Relaxed structures: R-3m Y2C(10-14) on Pmc21 ScAlN2(010) [wurtzite (10-10)]

3 cells of Y2C(10-14) on 5 of ScAlN2(010), with [3-2-1-1] along [201]; the film is strained by +2.7% and −0.3% in the plane and −0.9% along its normal. The learned potential PET-MAD placed the film on the substrate, for up to three pairs of terminations. DFT then relaxed up to 6 Å on each side of the interface, with the rest of the substrate held and the rest of the film rigid, and the same atoms of each slab alone.

The interface (40 Al, 15 C, 80 N, 40 Sc and 30 Y atoms), relaxed in r2SCAN+rVV10:
205
Lattice="-6.6435 4.9339 0 -3.3217 -9.8678 0 0 0 48" pbc="T T F"
N -6.65 -7.006 7.037
N -3.328 -7.006 7.037
Sc -6.649 -4.965 7.012
Sc -3.328 -4.965 7.012
N -6.65 -2.072 7.037
N -3.328 -2.072 7.037
Sc -6.649 -0.031 7.012
Sc -3.328 -0.031 7.012
N -6.65 2.862 7.037
Sc -6.649 4.903 7.012
Al -4.989 -7.435 7.874
Al -8.311 -2.501 7.874
Al -4.989 -2.501 7.874
Al -1.667 -2.501 7.874
Al -4.989 2.433 7.874
N -8.311 -4.423 8.019
N -4.989 -4.423 8.019
N -1.667 -4.423 8.019
N -4.989 0.511 8.019
N -1.667 0.511 8.019
N -4.988 -6.898 9.688
N -8.31 -1.964 9.688
N -4.988 -1.964 9.688
N -1.666 -1.964 9.688
N -4.988 2.97 9.688
Al -8.309 -5.023 9.808
Al -4.988 -5.023 9.808
Al -8.309 -0.089 9.808
Al -4.988 -0.09 9.808
Al -1.666 -0.089 9.808
N -3.326 -9.559 10.713
N -6.648 -4.625 10.713
N -3.326 -4.625 10.713
N -6.648 0.309 10.713
N -3.326 0.309 10.713
Sc -6.647 -7.395 10.761
Sc -3.325 -7.395 10.761
Sc -6.647 -2.461 10.761
Sc -3.325 -2.461 10.761
Sc -6.647 2.473 10.761
Sc -3.322 -9.865 12.83
Sc -6.644 -4.931 12.83
Sc -3.322 -4.931 12.83
Sc -6.644 0.003 12.83
Sc -3.322 0.003 12.83
N -6.643 -7.093 12.878
N -3.322 -7.093 12.878
N -6.644 -2.159 12.878
N -3.322 -2.159 12.878
N -6.644 2.775 12.878
Al -4.983 -7.493 13.805
Al -8.304 -2.559 13.805
Al -4.983 -2.559 13.805
Al -1.661 -2.559 13.805
Al -4.983 2.375 13.805
N -8.304 -4.437 13.924
N -4.983 -4.437 13.924
N -1.661 -4.437 13.924
N -4.983 0.497 13.924
N -1.661 0.497 13.924
N -4.983 -6.904 15.576
N -8.304 -1.97 15.576
N -4.983 -1.97 15.576
N -1.661 -1.97 15.576
N -4.983 2.964 15.576
Al -8.304 -5.026 15.695
Al -4.983 -5.026 15.695
Al -8.304 -0.092 15.695
Al -4.983 -0.092 15.695
Al -1.661 -0.092 15.695
N -3.322 -9.56 16.622
N -6.644 -4.626 16.622
N -3.322 -4.626 16.622
N -6.644 0.308 16.622
N -3.322 0.308 16.622
Sc -6.644 -7.398 16.67
Sc -3.322 -7.398 16.67
Sc -6.644 -2.464 16.67
Sc -3.322 -2.464 16.67
Sc -6.644 2.47 16.67
Sc -3.322 -9.865 18.745
Sc -6.644 -4.931 18.745
Sc -3.322 -4.931 18.745
Sc -6.644 0.003 18.745
Sc -3.322 0.003 18.745
N -6.643 -7.093 18.793
N -3.322 -7.093 18.793
N -6.644 -2.159 18.793
N -3.322 -2.159 18.793
N -6.644 2.775 18.793
Al -4.983 -7.493 19.721
Al -8.304 -2.559 19.721
Al -4.983 -2.559 19.721
Al -1.661 -2.559 19.721
Al -4.983 2.375 19.721
N -8.304 -4.437 19.839
N -4.983 -4.437 19.839
N -1.661 -4.437 19.839
N -4.983 0.497 19.839
N -1.661 0.497 19.839
N -4.983 -6.904 21.492
N -8.304 -1.97 21.492
N -4.983 -1.97 21.492
N -1.661 -1.97 21.492
N -4.983 2.964 21.492
Al -8.304 -5.026 21.611
Al -4.983 -5.026 21.611
Al -8.304 -0.092 21.611
Al -4.983 -0.092 21.611
Al -1.661 -0.092 21.611
N -3.322 -9.56 22.538
N -6.644 -4.626 22.538
N -3.322 -4.626 22.538
N -6.644 0.308 22.538
N -3.322 0.308 22.538
Sc -6.644 -7.398 22.586
Sc -3.322 -7.398 22.586
Sc -6.644 -2.464 22.586
Sc -3.322 -2.464 22.586
Sc -6.644 2.47 22.586
Sc -6.629 -4.928 24.632
Sc -6.649 4.891 24.617
N -6.654 -7.098 24.681
N -3.308 -7.044 24.677
Sc -3.287 -4.885 24.667
N -3.311 -2.166 24.73
N -6.639 -2.125 24.714
Sc -6.651 0.024 24.689
Sc -3.343 -0.022 24.656
N -6.652 2.736 24.701
Al -4.964 -7.516 25.528
N -8.317 -4.414 25.649
Al -8.308 -2.536 25.617
Al -4.984 2.325 25.6
N -4.966 -4.391 25.709
Al -4.995 -2.505 25.674
Al -1.654 -2.547 25.69
N -1.663 0.482 25.688
N -4.985 0.445 25.817
N -1.643 -4.433 25.857
N -4.938 -6.943 27.273
N -5.011 2.966 27.318
Al -4.968 -5.082 27.413
Al -8.337 -5.035 27.379
N -8.283 -2.02 27.426
N -5.019 -1.974 27.512
N -1.676 -1.891 27.455
Al -1.663 0.003 27.485
Al -8.233 -0.151 27.634
Al -4.982 -0.063 27.663
N -6.654 -4.805 28.296
N -3.278 -9.454 28.415
Sc -6.611 -7.222 28.372
Sc -3.367 -7.272 28.471
N -3.374 -4.814 28.503
Sc -6.679 -2.75 28.491
Sc -3.323 -2.662 28.465
Sc -6.605 2.597 28.502
N -3.286 0.438 28.556
N -6.647 0.367 28.695
Y -8.605 -4.619 30.394
Y -2.088 -0.374 30.455
Y -4.767 -4.74 30.614
C -3.334 -2.476 30.714
C -6.61 3.2 30.749
Y -5.428 -1.324 30.82
C -6.649 -3.244 30.909
Y -7.857 1.2 30.886
Y -4.472 2.255 31.182
C -4.404 -5.107 33.197
Y -6.741 -4.344 33.206
Y -3.46 -2.826 33.19
Y -6.78 3.635 33.205
C -4.376 3.099 33.334
Y -5.208 -7.422 33.353
Y -8.6 -0.987 33.425
C -7.757 1.328 33.36
Y -5.317 0.644 33.597
Y -4.352 -5.216 35.803
Y -7.673 1.363 35.803
Y -4.352 3.007 35.803
C -5.26 -7.552 35.893
C -8.582 -0.973 35.893
C -5.26 0.671 35.893
Y -2.849 -8.24 35.984
Y -6.171 -1.661 35.984
Y -2.849 -0.017 35.984
C -2.824 -8.281 38.444
Y -5.239 -7.589 38.37
Y -7.058 -4.03 38.44
Y -3.736 -2.385 38.44
C -6.146 -1.703 38.444
Y -8.561 -1.011 38.37
Y -0.414 -0.741 38.44
C -2.824 -0.058 38.444
Y -5.239 0.634 38.37
C -6.984 -4.176 40.819
Y -9.404 -3.465 40.85
C -3.662 -2.531 40.819
Y -6.083 -1.82 40.85
C -0.34 -0.887 40.819
Y -2.761 -0.175 40.85
Y -7.964 -6.377 41.023
Y -4.642 -4.732 41.023
Y -1.32 -3.088 41.023

The strained slab of R-3m Y2C(10-14) alone (15 C and 30 Y atoms), relaxed in r2SCAN+rVV10:
45
Lattice="-6.6435 4.9339 0 -3.3217 -9.8678 0 0 0 24" pbc="T T F"
Y -9.27 -3.707 6.854
Y -5.948 -2.062 6.854
Y -2.627 -0.417 6.854
Y -4.497 -4.975 7.03
Y -1.176 -3.33 7.03
Y -4.497 3.248 7.03
C -6.917 -4.274 7.063
C -3.595 -2.63 7.063
C -6.917 3.949 7.063
C -4.429 -5.105 9.434
Y -6.843 -4.409 9.434
Y -3.521 -2.765 9.434
C -7.751 1.473 9.434
C -4.429 3.118 9.434
Y -6.843 3.814 9.434
Y -5.321 -7.471 9.522
Y -2 -5.827 9.522
Y -5.321 0.752 9.522
Y -4.383 -5.184 11.908
Y -7.705 1.395 11.908
Y -4.383 3.039 11.908
C -5.292 -7.52 11.998
C -8.613 -0.941 11.998
C -5.292 0.703 11.998
Y -2.881 -8.208 12.088
Y -6.202 -1.629 12.088
Y -2.881 0.015 12.088
C -2.855 -8.25 14.548
Y -5.271 -7.557 14.475
Y -7.089 -3.998 14.544
Y -3.767 -2.353 14.544
C -6.177 -1.671 14.548
Y -8.592 -0.979 14.475
Y -0.446 -0.709 14.544
C -2.855 -0.026 14.548
Y -5.271 0.666 14.475
C -7.015 -4.144 16.923
C -3.693 -2.499 16.923
C -0.372 -0.855 16.923
Y -9.436 -3.433 16.954
Y -6.114 -1.788 16.954
Y -2.792 -0.143 16.954
Y -7.995 -6.345 17.128
Y -4.673 -4.701 17.128
Y -1.351 -3.056 17.128
